Relaxed structures: In0.6875Ga0.3125As/Al0.8125Ga0.1875As0.375Sb0.625 on In0.75Al0.25As(001)

Each layer is strained to the substrate's lattice, and an alloy is one quasirandom cell.

Bulk Al0.8125Ga0.1875As0.375Sb0.625, strained in its (001) plane (13 Al, 6 As, 3 Ga and 10 Sb atoms), relaxed in r2SCAN+rVV10:
32
Lattice="8.4584 0 0 0 8.4584 0 0 0 11.9117" pbc="T T T"
Al 0.106 4.348 0.78
Al 0.106 8.34 0.779
Al 4.109 4.238 0.894
Al 4.109 8.45 0.892
As 2.067 4.264 2.306
Sb 6.375 4.26 2.281
As 2.068 8.424 2.303
Sb 6.373 8.426 2.277
Al 2.005 2.112 3.627
Al 2.095 6.347 3.722
Al 6.473 2.111 3.792
Ga 6.348 6.346 3.856
As 0.023 6.349 5.149
As 4.194 6.342 5.131
As 0.048 2.109 5.162
Sb 4.203 2.116 5.161
Al 0.015 4.239 6.496
Ga 0.021 8.445 6.526
Al 4.22 4.361 6.605
Al 4.223 8.326 6.596
Sb 2.079 4.273 8.125
Sb 6.383 4.27 8.137
Sb 2.089 8.416 8.128
Sb 6.382 8.42 8.136
Al 2.11 2.117 9.621
Al 6.349 2.117 9.68
Al 1.994 6.342 9.743
Ga 6.462 6.344 9.776
Sb 0.033 2.115 11.233
Sb 4.195 2.114 11.23
As 0.036 6.343 11.23
Sb 4.207 6.345 11.214

A superlattice of the two layers (20 Al, 35 As, 10 Ga, 18 In and 13 Sb atoms), relaxed in r2SCAN:
96
Lattice="8.4584 0 0 0 8.4584 0 0 0 35.6247" pbc="T T T"
In 0.036 4.239 0.575
In 4.199 4.307 0.632
Ga 4.197 8.39 0.65
In 0.034 8.451 0.636
As 6.36 4.226 2.099
As 2.223 8.44 2.139
As 6.239 8.452 2.063
As 2.102 4.239 2.178
In 6.323 6.337 3.636
In 2.159 2.114 3.699
In 6.3 2.115 3.658
In 2.141 6.339 3.723
As 8.448 2.103 5.184
As 8.429 6.353 5.18
As 4.241 2.219 5.309
As 4.267 6.24 5.27
In 8.432 4.239 6.733
Ga 4.255 4.252 6.744
In 4.255 8.44 6.72
In 8.428 8.447 6.73
As 6.237 4.225 8.248
As 2.221 4.322 8.163
As 2.117 8.363 8.222
As 6.337 0.003 8.307
In 2.15 2.12 9.632
Ga 6.301 2.113 9.63
Ga 2.154 6.341 9.614
Ga 6.309 6.343 9.616
As 8.453 6.317 10.905
As 8.349 2.137 10.993
As 4.24 6.426 11.029
As 4.333 2.024 11.113
In 4.269 4.245 12.533
In 8.414 4.253 12.529
Ga 4.268 8.437 12.508
In 8.422 8.432 12.479
As 2.209 0 13.887
As 2.113 4.22 14.006
As 6.25 8.435 14.006
As 6.34 4.241 14.131
In 2.128 2.078 15.504
In 2.15 6.371 15.486
In 6.324 2.078 15.618
In 6.31 6.372 15.644
As 0.049 2.089 17.123
As 0.064 6.364 17.087
As 4.171 2.101 17.162
As 4.161 6.351 17.179
Al 0.116 4.249 18.407
Al 0.117 8.435 18.445
Al 4.098 0.002 18.496
Al 4.1 4.222 18.48
As 2.08 4.238 19.923
Sb 6.364 4.237 19.881
As 2.087 8.445 19.942
Sb 6.357 8.446 19.896
Al 2.026 2.114 21.273
Al 2.094 6.341 21.326
Al 6.455 2.114 21.428
Ga 6.353 6.341 21.445
As 4.197 6.338 22.741
As 0.046 2.11 22.78
Sb 4.205 2.118 22.819
As 0.022 6.345 22.757
Al 0.012 4.24 24.114
Ga 0.019 8.442 24.145
Al 4.221 4.371 24.235
Al 4.223 8.314 24.225
Sb 2.075 4.277 25.746
Sb 6.385 4.272 25.76
Sb 2.085 8.413 25.756
Sb 6.384 8.418 25.765
Al 2.106 2.123 27.247
Al 6.351 2.122 27.305
Al 1.992 6.337 27.374
Ga 6.471 6.341 27.403
Sb 4.212 6.343 28.835
Sb 0.031 2.129 28.869
Sb 4.195 2.123 28.852
As 0.037 6.333 28.866
Al 0.105 8.339 30.305
Al 4.112 4.244 30.435
Al 0.1 4.353 30.357
Al 4.112 8.452 30.416
As 2.07 8.422 31.816
Sb 6.375 8.429 31.803
As 2.086 4.277 31.864
Sb 6.355 4.274 31.864
Al 2.014 2.099 33.147
Al 6.476 2.097 33.339
Al 2.116 6.376 33.278
Ga 6.319 6.381 33.431
Sb 4.194 2.022 34.679
As 0.07 2.1 34.662
As 0.033 6.364 34.659
As 4.18 6.449 34.735
